Relaxed structures from a DFT study of atomic H adsorbed on Al/Ni-terminated NiAl(110) precovered with 1.8 Ni(Cp) per nm²

They can include metastable forms and reference structures, such as a clean host or a free molecule. Learned potentials proposed many of the starting structures, and made any amorphous part.

A slab (Al56C15H16Ni59), relaxed in rev-vdW-DF2 with the first 56 atoms held:
146
Lattice="14.112 0 0 -4.704 11.6418 0 0 0 22.5" pbc="T T F"
Ni 0 0 6
Ni 7.056 0 6
Al 4.704 0.832 6
Al 11.76 0.832 6
Ni 2.352 1.663 6
Ni 9.408 1.663 6
Al 0 2.495 6
Al 7.056 2.495 6
Ni 4.704 3.326 6
Ni 11.76 3.326 6
Al 2.352 4.158 6
Al 9.408 4.158 6
Ni 0 4.989 6
Ni 7.056 4.989 6
Al -2.352 5.821 6
Al 4.704 5.821 6
Ni 2.352 6.652 6
Ni 9.408 6.652 6
Al 0 7.484 6
Al 7.056 7.484 6
Ni -2.352 8.316 6
Ni 4.704 8.316 6
Al 2.352 9.147 6
Al 9.408 9.147 6
Ni 0 9.979 6
Ni 7.056 9.979 6
Al -2.352 10.81 6
Al 4.704 10.81 6
Ni 3.528 0 8.037
Ni 10.584 0 8.037
Al 1.176 0.832 8.037
Al 8.232 0.832 8.037
Ni 5.88 1.663 8.037
Ni 12.936 1.663 8.037
Al 3.528 2.495 8.037
Al 10.584 2.495 8.037
Ni 1.176 3.326 8.037
Ni 8.232 3.326 8.037
Al -1.176 4.158 8.037
Al 5.88 4.158 8.037
Ni 3.528 4.989 8.037
Ni 10.584 4.989 8.037
Al 1.176 5.821 8.037
Al 8.232 5.821 8.037
Ni -1.176 6.652 8.037
Ni 5.88 6.652 8.037
Al 3.528 7.484 8.037
Al 10.584 7.484 8.037
Ni 1.176 8.316 8.037
Ni 8.232 8.316 8.037
Al -1.176 9.147 8.037
Al 5.88 9.147 8.037
Ni -3.528 9.979 8.037
Ni 3.528 9.979 8.037
Al 1.176 10.81 8.037
Al 8.232 10.81 8.037
Al 4.691 0.822 10.031
Al 11.744 0.812 10.043
Ni 4.735 3.33 10.049
Al 2.378 4.182 10.027
Al 9.437 4.171 10.046
Ni 7.048 4.957 10.05
Al -2.34 5.824 10.021
Al 4.709 5.818 10.042
Ni 2.36 6.675 10.038
Al 7.036 7.457 10.024
Ni 4.684 8.315 10.036
Ni -0.003 9.97 10.031
Al -2.355 10.819 10.032
Ni 7.062 0.006 10.066
Ni 14.103 0.003 10.091
Ni 2.334 1.673 10.054
Ni 9.39 1.653 10.057
Al 0.006 2.482 10.123
Al 7.062 2.486 10.116
Ni 11.792 3.338 10.07
Ni -0.012 4.984 10.079
Ni 9.441 6.668 10.068
Al -0.002 7.481 10.082
Ni -2.36 8.301 10.081
Al 2.344 9.155 10.07
Al 9.4 9.165 10.125
Ni 7.052 9.967 10.065
Al 4.692 10.809 10.062
Ni 3.496 0.017 11.964
Ni 12.804 1.512 12.021
Ni 5.759 1.567 11.998
Ni 8.361 3.397 11.992
Ni 1.34 3.454 11.989
Ni 3.593 5.011 11.975
Ni 10.671 5.053 12.005
Ni -1.241 6.617 12.015
Ni 5.848 6.6 11.973
Ni 8.05 8.211 11.987
Ni 1.185 8.323 12.007
Ni 3.518 10.009 11.995
Ni -3.393 10.13 12.03
Ni 5.85 11.614 11.988
Al 8.239 5.803 12.143
Al 3.544 2.506 12.164
Al 10.588 2.488 12.16
Al -1.104 4.06 12.212
Al 1.205 5.867 12.166
Al 3.529 7.494 12.208
Al 10.523 7.591 12.207
Al -1.153 9.148 12.185
Al 5.819 9.13 12.189
Al 1.147 10.789 12.185
Al 1.139 0.93 12.312
Al 8.202 0.868 12.29
Al 5.923 4.104 12.289
Al 8.248 10.715 12.312
H -2.182 5.599 12.994
Ni 7.063 2.488 13.797
Ni -0.006 2.582 13.781
Ni 9.406 9.059 13.778
H -0.408 5.061 15.239
H 10.03 6.582 15.167
H 7.487 7.523 15.275
C 9.734 7.62 15.309
C 1.068 3.377 15.424
H 2.026 3.887 15.351
C -0.217 3.996 15.352
C 8.394 8.113 15.38
H 7.576 0.232 15.525
H 5.069 1.249 15.45
C 7.314 1.287 15.516
C 5.99 1.826 15.489
C 12.905 2.971 15.479
H 11.828 3.122 15.467
C 6.09 3.252 15.513
C 7.48 3.595 15.55
H 5.259 3.954 15.524
C -3.49 8.729 15.484
H -2.403 8.683 15.483
C -0.535 1.721 15.629
C 0.875 1.972 15.599
H 9.318 2.304 15.579
C 8.234 2.384 15.552
H 7.888 4.603 15.575
C 8.453 9.523 15.605
H 13.094 0.756 15.748
H 1.669 1.238 15.708
C 9.832 9.901 15.667
H 7.594 10.178 15.726
H -3.894 10.9 15.837

A slab (Al56C15H16Ni59), relaxed in rev-vdW-DF2 with the first 56 atoms held:
146
Lattice="14.112 0 0 -4.704 11.6418 0 0 0 22.5" pbc="T T F"
Ni 0 0 6
Ni 7.056 0 6
Al 4.704 0.832 6
Al 11.76 0.832 6
Ni 2.352 1.663 6
Ni 9.408 1.663 6
Al 0 2.495 6
Al 7.056 2.495 6
Ni 4.704 3.326 6
Ni 11.76 3.326 6
Al 2.352 4.158 6
Al 9.408 4.158 6
Ni 0 4.989 6
Ni 7.056 4.989 6
Al -2.352 5.821 6
Al 4.704 5.821 6
Ni 2.352 6.652 6
Ni 9.408 6.652 6
Al 0 7.484 6
Al 7.056 7.484 6
Ni -2.352 8.316 6
Ni 4.704 8.316 6
Al 2.352 9.147 6
Al 9.408 9.147 6
Ni 0 9.979 6
Ni 7.056 9.979 6
Al -2.352 10.81 6
Al 4.704 10.81 6
Ni 3.528 0 8.037
Ni 10.584 0 8.037
Al 1.176 0.832 8.037
Al 8.232 0.832 8.037
Ni 5.88 1.663 8.037
Ni 12.936 1.663 8.037
Al 3.528 2.495 8.037
Al 10.584 2.495 8.037
Ni 1.176 3.326 8.037
Ni 8.232 3.326 8.037
Al -1.176 4.158 8.037
Al 5.88 4.158 8.037
Ni 3.528 4.989 8.037
Ni 10.584 4.989 8.037
Al 1.176 5.821 8.037
Al 8.232 5.821 8.037
Ni -1.176 6.652 8.037
Ni 5.88 6.652 8.037
Al 3.528 7.484 8.037
Al 10.584 7.484 8.037
Ni 1.176 8.316 8.037
Ni 8.232 8.316 8.037
Al -1.176 9.147 8.037
Al 5.88 9.147 8.037
Ni -3.528 9.979 8.037
Ni 3.528 9.979 8.037
Al 1.176 10.81 8.037
Al 8.232 10.81 8.037
Al 4.691 0.822 10.031
Al 11.744 0.812 10.043
Ni 4.735 3.33 10.049
Al 2.378 4.182 10.027
Al 9.437 4.171 10.046
Ni 7.048 4.957 10.05
Al -2.34 5.824 10.021
Al 4.709 5.818 10.042
Ni 2.36 6.675 10.038
Al 7.037 7.457 10.025
Ni 4.684 8.315 10.036
Ni -0.003 9.97 10.031
Al -2.354 10.819 10.032
Ni 7.062 0.006 10.066
Ni 14.104 0.003 10.091
Ni 2.333 1.673 10.054
Ni 9.39 1.653 10.057
Al 0.006 2.482 10.123
Al 7.062 2.486 10.116
Ni 11.792 3.338 10.07
Ni -0.012 4.985 10.079
Ni 9.441 6.668 10.068
Al -0.002 7.481 10.082
Ni -2.36 8.301 10.081
Al 2.344 9.155 10.07
Al 9.4 9.165 10.125
Ni 7.052 9.967 10.065
Al 4.692 10.809 10.062
Ni 3.496 0.017 11.964
Ni 12.804 1.513 12.021
Ni 5.759 1.567 11.998
Ni 8.361 3.397 11.992
Ni 1.34 3.454 11.989
Ni 3.593 5.011 11.975
Ni 10.671 5.054 12.005
Ni -1.241 6.618 12.015
Ni 5.848 6.601 11.973
Ni 8.05 8.211 11.988
Ni 1.185 8.323 12.007
Ni 3.518 10.009 11.996
Ni -3.393 10.13 12.029
Ni 5.85 11.614 11.988
Al 8.239 5.803 12.144
Al 3.544 2.506 12.164
Al 10.588 2.488 12.161
Al -1.104 4.06 12.212
Al 1.205 5.867 12.166
Al 3.529 7.494 12.208
Al 10.523 7.591 12.207
Al -1.153 9.148 12.184
Al 5.819 9.13 12.189
Al 1.147 10.79 12.185
Al 1.139 0.93 12.312
Al 8.201 0.868 12.291
Al 5.923 4.104 12.288
Al 8.248 10.715 12.311
H -2.183 5.6 12.994
Ni 7.062 2.489 13.797
Ni -0.006 2.583 13.781
Ni 9.408 9.061 13.776
H -0.422 5.065 15.232
H 10.023 6.587 15.175
H 2.019 3.906 15.346
C -0.225 4.001 15.348
H 7.486 7.542 15.287
C 9.733 7.627 15.313
C 1.065 3.39 15.422
C 8.396 8.128 15.386
H 7.551 0.232 15.529
H 5.054 1.273 15.451
C 7.299 1.29 15.519
C 5.98 1.841 15.489
C 12.903 2.97 15.479
H 11.825 3.115 15.468
C 6.094 3.266 15.511
C 7.487 3.596 15.548
H 5.27 3.976 15.519
C -3.484 8.733 15.48
H -2.398 8.682 15.476
C -0.529 1.726 15.634
C 0.88 1.985 15.602
H 9.313 2.287 15.582
C 8.23 2.377 15.554
H 7.905 4.6 15.572
C 8.463 9.539 15.604
H 1.678 1.256 15.714
C 9.844 9.91 15.659
H 7.607 10.199 15.724
H 13.107 0.758 15.758
H -3.876 10.908 15.821

A slab (Al56C15H16Ni59), relaxed in rev-vdW-DF2 with the first 56 atoms held:
146
Lattice="14.112 0 0 -4.704 11.6418 0 0 0 22.5" pbc="T T F"
Ni 0 0 6
Ni 7.056 0 6
Al 4.704 0.832 6
Al 11.76 0.832 6
Ni 2.352 1.663 6
Ni 9.408 1.663 6
Al 0 2.495 6
Al 7.056 2.495 6
Ni 4.704 3.326 6
Ni 11.76 3.326 6
Al 2.352 4.158 6
Al 9.408 4.158 6
Ni 0 4.989 6
Ni 7.056 4.989 6
Al -2.352 5.821 6
Al 4.704 5.821 6
Ni 2.352 6.652 6
Ni 9.408 6.652 6
Al 0 7.484 6
Al 7.056 7.484 6
Ni -2.352 8.316 6
Ni 4.704 8.316 6
Al 2.352 9.147 6
Al 9.408 9.147 6
Ni 0 9.979 6
Ni 7.056 9.979 6
Al -2.352 10.81 6
Al 4.704 10.81 6
Ni 3.528 0 8.037
Ni 10.584 0 8.037
Al 1.176 0.832 8.037
Al 8.232 0.832 8.037
Ni 5.88 1.663 8.037
Ni 12.936 1.663 8.037
Al 3.528 2.495 8.037
Al 10.584 2.495 8.037
Ni 1.176 3.326 8.037
Ni 8.232 3.326 8.037
Al -1.176 4.158 8.037
Al 5.88 4.158 8.037
Ni 3.528 4.989 8.037
Ni 10.584 4.989 8.037
Al 1.176 5.821 8.037
Al 8.232 5.821 8.037
Ni -1.176 6.652 8.037
Ni 5.88 6.652 8.037
Al 3.528 7.484 8.037
Al 10.584 7.484 8.037
Ni 1.176 8.316 8.037
Ni 8.232 8.316 8.037
Al -1.176 9.147 8.037
Al 5.88 9.147 8.037
Ni -3.528 9.979 8.037
Ni 3.528 9.979 8.037
Al 1.176 10.81 8.037
Al 8.232 10.81 8.037
Ni 9.424 1.651 10.041
Al 7.067 2.493 10.016
Ni 11.769 3.323 10.041
Al 2.365 4.175 10.044
Ni 7.059 4.986 10.025
Al 7.043 7.472 10.031
Ni -2.367 8.304 10.049
Al 2.345 9.15 10.037
Al -2.364 10.817 10.009
Ni 14.066 0.017 10.089
Al 4.701 0.847 10.087
Al 11.761 0.827 10.098
Ni 2.366 1.687 10.053
Al 0.001 2.502 10.094
Ni 4.697 3.321 10.061
Al 9.425 4.158 10.079
Ni 0.008 5.002 10.057
Al -2.348 5.819 10.098
Al 4.702 5.815 10.054
Ni 9.442 6.635 10.094
Ni 2.345 6.673 10.064
Al 0.009 7.503 10.072
Ni 4.675 8.321 10.057
Al 9.393 9.142 10.1
Ni 0.025 9.998 10.071
Ni 7.05 9.98 10.061
Al 4.684 10.796 10.068
Ni 2.334 11.622 10.076
Ni 5.99 1.751 11.979
Ni 8.189 3.312 11.957
Ni 1.284 3.363 11.979
Ni 3.537 4.956 11.992
Ni 5.88 6.63 11.979
Ni -1.156 6.718 11.992
Ni 8.115 8.214 11.991
Ni 1.23 8.376 12.039
Ni 3.454 9.927 12.037
Ni -3.46 10.054 11.972
Ni -1.279 11.607 11.974
Ni 5.855 11.564 11.986
Ni 12.908 1.694 12.066
Ni 10.613 4.955 12.067
Al 8.239 0.802 12.169
Al 1.149 0.873 12.16
Al 10.489 2.42 12.15
Al -1.059 4.227 12.162
Al 5.882 4.183 12.187
Al 8.237 5.78 12.174
Al 1.205 5.86 12.205
Al 3.564 7.415 12.17
Al 5.843 9.12 12.192
Al -1.175 9.156 12.158
Al 3.576 2.458 12.31
Al 10.557 7.524 12.274
Al 8.239 10.76 12.277
Al 1.1 10.918 12.252
H 2.158 9.419 13.006
Ni 4.722 0.839 13.811
Ni 11.766 3.315 13.825
Ni 9.393 9.143 13.796
H 6.371 2.576 15.4
C 5.895 0.383 15.504
H 12.155 1.022 15.495
C 5.627 1.786 15.466
C 4.209 1.969 15.525
C 11.956 2.09 15.524
H 9.71 2.174 15.506
C 10.664 2.696 15.525
H 3.688 2.924 15.539
C 10.847 4.113 15.54
H 10.05 4.853 15.532
H 10.647 7.15 15.491
H 7.933 7.31 15.464
C 8.627 8.147 15.493
C 10.055 8.062 15.492
C -3.537 9.394 15.526
C 8.266 9.528 15.539
H -2.485 9.665 15.526
H 2.174 11.559 15.489
H 2.534 0.477 15.644
C 3.602 0.676 15.591
H -0.093 2.997 15.568
C -1.172 3.133 15.566
C 12.255 4.383 15.579
H -1.392 5.366 15.598
H 7.251 9.92 15.562
H -0.188 10.259 15.63
C 9.472 10.3 15.558
C -0.062 11.338 15.58
H -4.576 11.385 15.599

A slab (Al56C15H16Ni59), relaxed in rev-vdW-DF2 with the first 56 atoms held:
146
Lattice="14.112 0 0 -4.704 11.6418 0 0 0 22.5" pbc="T T F"
Ni 0 0 6
Ni 7.056 0 6
Al 4.704 0.832 6
Al 11.76 0.832 6
Ni 2.352 1.663 6
Ni 9.408 1.663 6
Al 0 2.495 6
Al 7.056 2.495 6
Ni 4.704 3.326 6
Ni 11.76 3.326 6
Al 2.352 4.158 6
Al 9.408 4.158 6
Ni 0 4.989 6
Ni 7.056 4.989 6
Al -2.352 5.821 6
Al 4.704 5.821 6
Ni 2.352 6.652 6
Ni 9.408 6.652 6
Al 0 7.484 6
Al 7.056 7.484 6
Ni -2.352 8.316 6
Ni 4.704 8.316 6
Al 2.352 9.147 6
Al 9.408 9.147 6
Ni 0 9.979 6
Ni 7.056 9.979 6
Al -2.352 10.81 6
Al 4.704 10.81 6
Ni 3.528 0 8.037
Ni 10.584 0 8.037
Al 1.176 0.832 8.037
Al 8.232 0.832 8.037
Ni 5.88 1.663 8.037
Ni 12.936 1.663 8.037
Al 3.528 2.495 8.037
Al 10.584 2.495 8.037
Ni 1.176 3.326 8.037
Ni 8.232 3.326 8.037
Al -1.176 4.158 8.037
Al 5.88 4.158 8.037
Ni 3.528 4.989 8.037
Ni 10.584 4.989 8.037
Al 1.176 5.821 8.037
Al 8.232 5.821 8.037
Ni -1.176 6.652 8.037
Ni 5.88 6.652 8.037
Al 3.528 7.484 8.037
Al 10.584 7.484 8.037
Ni 1.176 8.316 8.037
Ni 8.232 8.316 8.037
Al -1.176 9.147 8.037
Al 5.88 9.147 8.037
Ni -3.528 9.979 8.037
Ni 3.528 9.979 8.037
Al 1.176 10.81 8.037
Al 8.232 10.81 8.037
Al 4.691 0.807 10.044
Al 11.744 0.826 10.028
Al 2.377 4.173 10.029
Al 9.442 4.179 10.04
Al -2.347 5.817 10.021
Ni 2.371 6.676 10.045
Al -0.026 7.454 10.035
Ni 7.048 9.97 10.031
Al 4.698 10.824 10.034
Ni 0.005 0.005 10.067
Ni 7.048 0.003 10.091
Ni 2.341 1.654 10.059
Ni 9.383 1.673 10.053
Al 0.011 2.475 10.112
Al 7.058 2.492 10.136
Ni 4.734 3.326 10.05
Ni 11.797 3.341 10.065
Ni -0.02 4.955 10.064
Ni 7.061 4.983 10.059
Al 4.719 5.827 10.05
Ni 9.428 6.663 10.054
Al 7.059 7.482 10.061
Ni -2.369 8.3 10.052
Ni 4.692 8.318 10.058
Al 2.345 9.158 10.137
Al 9.398 9.158 10.065
Ni -0.001 9.964 10.064
Al -2.36 10.805 10.059
Ni 10.547 0.018 11.965
Ni 5.757 1.512 12.019
Ni 12.797 1.552 12.005
Ni 1.336 3.408 11.989
Ni 8.383 3.454 11.996
Ni 3.582 5.018 11.965
Ni 10.674 5.049 12.019
Ni -1.249 6.585 12.016
Ni 5.865 6.648 11.98
Ni 1.002 8.208 11.989
Ni 8.209 8.325 11.997
Ni -3.538 10.027 11.994
Ni 3.655 10.122 12.03
Ni -1.203 11.615 11.987
Al 1.195 5.813 12.14
Al 3.553 2.49 12.167
Al 10.586 2.506 12.16
Al -1.086 4.042 12.241
Al 5.912 4.128 12.237
Al 8.251 5.863 12.178
Al 3.511 7.529 12.231
Al 10.541 7.556 12.174
Al -1.231 9.133 12.19
Al 5.888 9.153 12.187
Al 8.2 10.787 12.186
Al 1.148 0.875 12.283
Al 8.191 0.932 12.319
Al 1.193 10.709 12.316
H -2.151 5.544 12.995
Ni 0.018 2.492 13.783
Ni 7.023 2.602 13.784
Ni 2.363 9.033 13.774
H 2.048 6.534 15.212
H 4.976 3.984 15.308
H 7.466 5.043 15.282
C 2.22 7.601 15.342
H 4.466 7.746 15.303
C 5.906 3.426 15.391
C 7.223 3.987 15.383
C 3.5 8.241 15.382
H 12.937 0.532 15.512
H 1.526 0.731 15.52
C 13.508 1.457 15.512
C 0.824 1.562 15.503
C 12.968 2.779 15.52
C 8.158 2.922 15.54
C 1.163 2.952 15.5
H 11.912 3.039 15.534
H 2.169 3.365 15.486
C -0.051 3.705 15.512
H -0.135 4.79 15.527
H 0.143 8.435 15.514
C 1.218 8.602 15.505
H 5.205 1.305 15.587
C 7.424 1.7 15.649
C 6.031 2.011 15.55
H 9.24 3.024 15.572
C 3.285 9.64 15.57
H 4.069 10.39 15.64
C 1.874 9.864 15.652
H 7.855 0.717 15.806
H 1.379 10.816 15.823

A slab (Al56C15H15Ni59), relaxed in rev-vdW-DF2 with the first 56 atoms held:
145
Lattice="14.112 0 0 -4.704 11.6418 0 0 0 22.5" pbc="T T F"
Ni 0 0 6
Ni 7.056 0 6
Al 4.704 0.832 6
Al 11.76 0.832 6
Ni 2.352 1.663 6
Ni 9.408 1.663 6
Al 0 2.495 6
Al 7.056 2.495 6
Ni 4.704 3.326 6
Ni 11.76 3.326 6
Al 2.352 4.158 6
Al 9.408 4.158 6
Ni 0 4.989 6
Ni 7.056 4.989 6
Al -2.352 5.821 6
Al 4.704 5.821 6
Ni 2.352 6.652 6
Ni 9.408 6.652 6
Al 0 7.484 6
Al 7.056 7.484 6
Ni -2.352 8.316 6
Ni 4.704 8.316 6
Al 2.352 9.147 6
Al 9.408 9.147 6
Ni 0 9.979 6
Ni 7.056 9.979 6
Al -2.352 10.81 6
Al 4.704 10.81 6
Ni 3.528 0 8.037
Ni 10.584 0 8.037
Al 1.176 0.832 8.037
Al 8.232 0.832 8.037
Ni 5.88 1.663 8.037
Ni 12.936 1.663 8.037
Al 3.528 2.495 8.037
Al 10.584 2.495 8.037
Ni 1.176 3.326 8.037
Ni 8.232 3.326 8.037
Al -1.176 4.158 8.037
Al 5.88 4.158 8.037
Ni 3.528 4.989 8.037
Ni 10.584 4.989 8.037
Al 1.176 5.821 8.037
Al 8.232 5.821 8.037
Ni -1.176 6.652 8.037
Ni 5.88 6.652 8.037
Al 3.528 7.484 8.037
Al 10.584 7.484 8.037
Ni 1.176 8.316 8.037
Ni 8.232 8.316 8.037
Al -1.176 9.147 8.037
Al 5.88 9.147 8.037
Ni -3.528 9.979 8.037
Ni 3.528 9.979 8.037
Al 1.176 10.81 8.037
Al 8.232 10.81 8.037
Al 4.691 0.822 10.03
Al 11.745 0.807 10.042
Ni 4.735 3.329 10.05
Al 2.379 4.177 10.031
Al 9.432 4.166 10.034
Ni 7.046 4.956 10.049
Al 4.709 5.816 10.043
Ni 2.362 6.669 10.039
Ni 9.431 6.67 10.047
Al 7.036 7.458 10.027
Ni 4.686 8.313 10.036
Ni -0.003 9.97 10.032
Al -2.355 10.821 10.034
Ni 7.063 0.003 10.065
Ni 9.392 1.649 10.059
Ni 2.33 1.67 10.053
Al 0 2.487 10.134
Al 7.061 2.482 10.115
Ni 11.789 3.324 10.052
Ni 0.001 4.981 10.062
Al -2.337 5.823 10.053
Al 0.004 7.482 10.067
Ni -2.358 8.315 10.059
Al 2.347 9.153 10.068
Al 9.407 9.155 10.131
Ni 7.059 9.965 10.067
Al 4.695 10.805 10.063
Ni 9.401 11.639 10.09
Ni 3.499 0.012 11.964
Ni 12.81 1.507 12.016
Ni 5.759 1.564 11.996
Ni 1.326 3.446 11.993
Ni 8.365 3.392 11.99
Ni 3.591 5.007 11.977
Ni 10.636 5.009 11.968
Ni -1.184 6.639 11.984
Ni 5.853 6.597 11.974
Ni 8.073 8.21 11.985
Ni 1.183 8.318 12
Ni 3.518 10 11.996
Ni -3.397 10.105 12.026
Ni 5.855 11.609 11.989
Al 8.245 5.803 12.14
Al 3.54 2.503 12.164
Al 10.6 2.487 12.166
Al -1.142 4.115 12.249
Al 1.202 5.859 12.176
Al 3.532 7.49 12.208
Al 10.575 7.52 12.233
Al -1.154 9.144 12.188
Al 5.829 9.124 12.187
Al 1.152 10.787 12.185
Al 1.142 0.916 12.302
Al 8.204 0.863 12.289
Al 5.922 4.102 12.287
Al 8.256 10.705 12.321
Ni 7.058 2.487 13.792
Ni -0.017 2.561 13.775
Ni 9.433 9.025 13.782
H 9.987 6.506 15.13
H -0.554 4.963 15.315
H 7.483 7.535 15.287
C 9.731 7.551 15.291
C 1.024 3.367 15.433
C -0.298 3.909 15.393
H 1.947 3.937 15.368
C 8.412 8.091 15.386
H 6.056 0.422 15.526
H 8.727 0.878 15.525
C 6.538 1.397 15.524
C 7.949 1.638 15.511
C 5.873 2.66 15.533
H 4.796 2.817 15.548
C 12.889 2.822 15.496
H 11.804 2.903 15.497
C 8.152 3.055 15.507
H 9.113 3.564 15.49
C 6.871 3.687 15.523
H 6.685 4.758 15.541
H -2.367 8.539 15.451
C -3.451 8.625 15.467
H 1.754 1.256 15.642
C -0.475 1.612 15.6
C 0.917 1.947 15.565
C 8.525 9.495 15.629
H 13.215 0.617 15.691
C 9.918 9.823 15.677
H 7.69 10.178 15.773
H -3.768 10.805 15.857
